Relaxed structures: Im-3m Li(110) on Cmcm HfGe2(021)

15 cells of Li(110) on 4 of HfGe2(021), with [3-3-1] along [100]; the film is strained by +0.1% and −1.5% in the plane and +0.7% along its normal. The learned potential PET-MAD placed the film on the substrate, for up to three pairs of terminations. DFT then relaxed up to 6 Å on each side of the interface, with the rest of the substrate held and the rest of the film rigid, and the same atoms of each slab alone.

The interface (Ge64Hf32Li75), relaxed in r2SCAN+rVV10:
171
Lattice="7.5595 0 0 3.7797 16.6995 0 0 0 38.4" pbc="T T F"
Ge 1.893 5.053 7.331
Ge 5.673 5.053 7.331
Ge 3.783 13.403 7.331
Ge 7.563 13.403 7.331
Ge 1.894 1.212 7.589
Ge 5.674 1.212 7.589
Ge 3.784 9.561 7.589
Ge 7.564 9.561 7.589
Hf 3.78 6.831 8.518
Hf 7.56 6.831 8.518
Hf 5.67 15.181 8.518
Hf 9.45 15.181 8.518
Hf 3.778 3.294 8.693
Hf 7.558 3.294 8.693
Hf 5.668 11.644 8.693
Hf 9.448 11.644 8.693
Ge 3.783 0.497 9.212
Ge 7.563 0.497 9.212
Ge 5.673 8.847 9.212
Ge 9.452 8.847 9.212
Ge 1.889 5.274 9.816
Ge 5.668 5.274 9.816
Ge 3.779 13.624 9.816
Ge 7.558 13.624 9.816
Ge 1.888 2.855 10.629
Ge 5.668 2.855 10.629
Ge 3.778 11.205 10.629
Ge 7.558 11.205 10.629
Ge 3.78 7.943 11.079
Ge 7.56 7.943 11.079
Ge 5.67 16.293 11.079
Ge 9.45 16.293 11.079
Hf 3.779 5.174 11.812
Hf 7.558 5.174 11.812
Hf 5.668 13.524 11.812
Hf 9.448 13.524 11.812
Hf 3.778 1.496 12.062
Hf 7.558 1.496 12.062
Hf 5.668 9.846 12.062
Hf 9.448 9.846 12.062
Ge 1.89 7.091 12.743
Ge 5.67 7.091 12.743
Ge 3.78 15.441 12.743
Ge 7.559 15.441 12.743
Ge 1.89 3.712 13.14
Ge 5.67 3.712 13.14
Ge 3.78 12.062 13.14
Ge 7.559 12.062 13.14
Ge 1.89 1.294 14.018
Ge 5.67 1.294 14.018
Ge 3.78 9.644 14.018
Ge 7.559 9.644 14.018
Ge 3.78 6.265 14.416
Ge 7.559 6.265 14.416
Ge 5.67 14.614 14.416
Ge 9.449 14.614 14.416
Hf 3.783 3.496 15.122
Hf 7.564 3.494 15.128
Hf 5.67 11.843 15.116
Hf 9.448 11.841 15.119
Hf 3.787 16.551 15.349
Hf 1.885 8.205 15.351
Hf 5.662 8.207 15.358
Hf 7.562 16.556 15.354
Ge 1.886 5.41 16.077
Ge 5.672 5.406 16.067
Ge 3.776 13.754 16.059
Ge 7.565 13.758 16.061
Ge 1.911 2.09 16.541
Ge 5.671 2.098 16.541
Ge 3.777 10.444 16.538
Ge 7.547 10.437 16.533
Ge 3.752 8.03 17.321
Ge 7.559 8.014 17.311
Ge 5.681 16.368 17.32
Ge 9.467 16.367 17.296
Ge 3.768 4.535 17.901
Ge 7.551 4.531 17.927
Ge 5.671 12.896 17.861
Ge 9.448 12.873 17.904
Hf 3.801 1.74 18.529
Hf 7.588 1.742 18.466
Hf 5.641 6.585 18.52
Hf 5.66 10.114 18.52
Hf 9.431 10.102 18.478
Hf 3.775 14.892 18.534
Hf 7.595 14.912 18.534
Hf 1.863 6.54 18.58
Ge 3.805 12.194 19.54
Ge 7.505 12.209 19.545
Ge 1.903 3.805 19.595
Ge 5.642 3.869 19.555
Ge 3.738 8.318 19.826
Ge 7.525 8.326 19.805
Ge 5.691 16.617 19.822
Ge 9.505 16.684 19.783
Li 7.143 5.738 20.904
Li 9.438 13.563 20.914
Li 5.85 14.195 20.892
Li 3.965 5.934 20.983
Li 1.608 1.884 21.303
Li 6.265 2.045 21.267
Li 3.306 10.373 21.271
Li 7.93 10.439 21.256
Li 5.575 11.667 21.427
Li 7.679 16.625 21.443
Li 3.942 3.212 21.461
Li 9.331 7.863 21.469
Li 5.652 8.518 21.47
Li 3.748 16.129 21.454
Li 1.614 4.593 22
Li 6.619 3.883 23.706
Li 7.221 12.856 23.689
Li 4.23 13.705 23.699
Li 3.353 8.323 23.822
Li 6.058 16.064 23.821
Li 4.431 1.629 23.944
Li 5.999 6.982 23.901
Li 7.911 9.288 23.905
Li 9.877 11.495 23.854
Li 9.114 15.145 23.863
Li 7.217 0.714 23.993
Li 3.84 4.938 23.994
Li 5.272 10.53 24.02
Li 1.795 2.706 24.092
Li 8.762 6.223 24.1
Li 2.179 1.061 26.403
Li 6.967 2.174 26.403
Li 4.195 3.287 26.403
Li 1.423 4.401 26.403
Li 6.211 5.514 26.403
Li 3.439 6.627 26.403
Li 8.226 7.74 26.403
Li 5.455 8.854 26.403
Li 2.683 9.967 26.403
Li 7.471 11.08 26.403
Li 4.699 12.194 26.403
Li 9.486 13.307 26.403
Li 6.715 14.42 26.403
Li 3.943 15.534 26.403
Li 8.73 16.647 26.403
Li 7.345 0.506 28.832
Li 4.573 1.62 28.832
Li 1.801 2.733 28.832
Li 6.589 3.846 28.832
Li 3.817 4.96 28.832
Li 8.604 6.073 28.832
Li 5.833 7.186 28.832
Li 3.061 8.3 28.832
Li 7.849 9.413 28.832
Li 5.077 10.526 28.832
Li 9.864 11.639 28.832
Li 7.093 12.753 28.832
Li 4.321 13.866 28.832
Li 9.108 14.979 28.832
Li 6.337 16.093 28.832
Li 2.175 1.063 31.207
Li 6.963 2.176 31.207
Li 4.191 3.29 31.207
Li 1.419 4.403 31.207
Li 6.207 5.516 31.207
Li 3.435 6.629 31.207
Li 8.223 7.743 31.207
Li 5.451 8.856 31.207
Li 2.679 9.969 31.207
Li 7.467 11.083 31.207
Li 4.695 12.196 31.207
Li 9.483 13.309 31.207
Li 6.711 14.423 31.207
Li 3.939 15.536 31.207
Li 8.727 16.649 31.207

The strained slab of Im-3m Li(110) alone (Li75), relaxed in r2SCAN+rVV10:
75
Lattice="7.5595 0 0 3.7797 16.6995 0 0 0 23.04" pbc="T T F"
Li 2.17 1.052 6.719
Li 6.958 2.165 6.719
Li 4.186 3.278 6.719
Li 1.414 4.391 6.719
Li 6.202 5.505 6.719
Li 3.43 6.618 6.719
Li 8.218 7.731 6.719
Li 5.446 8.845 6.719
Li 2.674 9.958 6.719
Li 7.462 11.071 6.719
Li 4.69 12.184 6.719
Li 9.478 13.298 6.719
Li 6.706 14.411 6.719
Li 3.934 15.524 6.719
Li 8.722 16.638 6.719
Li 7.341 0.495 9.092
Li 4.569 1.608 9.092
Li 1.797 2.722 9.092
Li 6.585 3.835 9.092
Li 3.813 4.948 9.092
Li 8.601 6.062 9.092
Li 5.829 7.175 9.092
Li 3.057 8.288 9.092
Li 7.845 9.402 9.092
Li 5.073 10.515 9.092
Li 9.861 11.628 9.092
Li 7.089 12.741 9.092
Li 4.317 13.855 9.092
Li 9.105 14.968 9.092
Li 6.333 16.081 9.092
Li 2.175 1.048 11.517
Li 6.963 2.162 11.517
Li 4.191 3.275 11.517
Li 1.419 4.388 11.517
Li 6.207 5.502 11.517
Li 3.435 6.615 11.517
Li 8.223 7.728 11.517
Li 5.451 8.842 11.517
Li 2.679 9.955 11.517
Li 7.467 11.068 11.517
Li 4.695 12.182 11.517
Li 9.483 13.295 11.517
Li 6.711 14.408 11.517
Li 3.939 15.521 11.517
Li 8.727 16.635 11.517
Li 7.341 0.494 13.946
Li 4.569 1.608 13.946
Li 1.797 2.721 13.946
Li 6.585 3.834 13.946
Li 3.813 4.947 13.946
Li 8.601 6.061 13.946
Li 5.829 7.174 13.946
Li 3.057 8.287 13.946
Li 7.845 9.401 13.946
Li 5.073 10.514 13.946
Li 9.861 11.627 13.946
Li 7.089 12.741 13.946
Li 4.317 13.854 13.946
Li 9.105 14.967 13.946
Li 6.333 16.081 13.946
Li 2.171 1.051 16.321
Li 6.959 2.164 16.321
Li 4.187 3.277 16.321
Li 1.415 4.391 16.321
Li 6.203 5.504 16.321
Li 3.431 6.617 16.321
Li 8.219 7.731 16.321
Li 5.447 8.844 16.321
Li 2.675 9.957 16.321
Li 7.463 11.071 16.321
Li 4.691 12.184 16.321
Li 9.479 13.297 16.321
Li 6.707 14.411 16.321
Li 3.935 15.524 16.321
Li 8.723 16.637 16.321
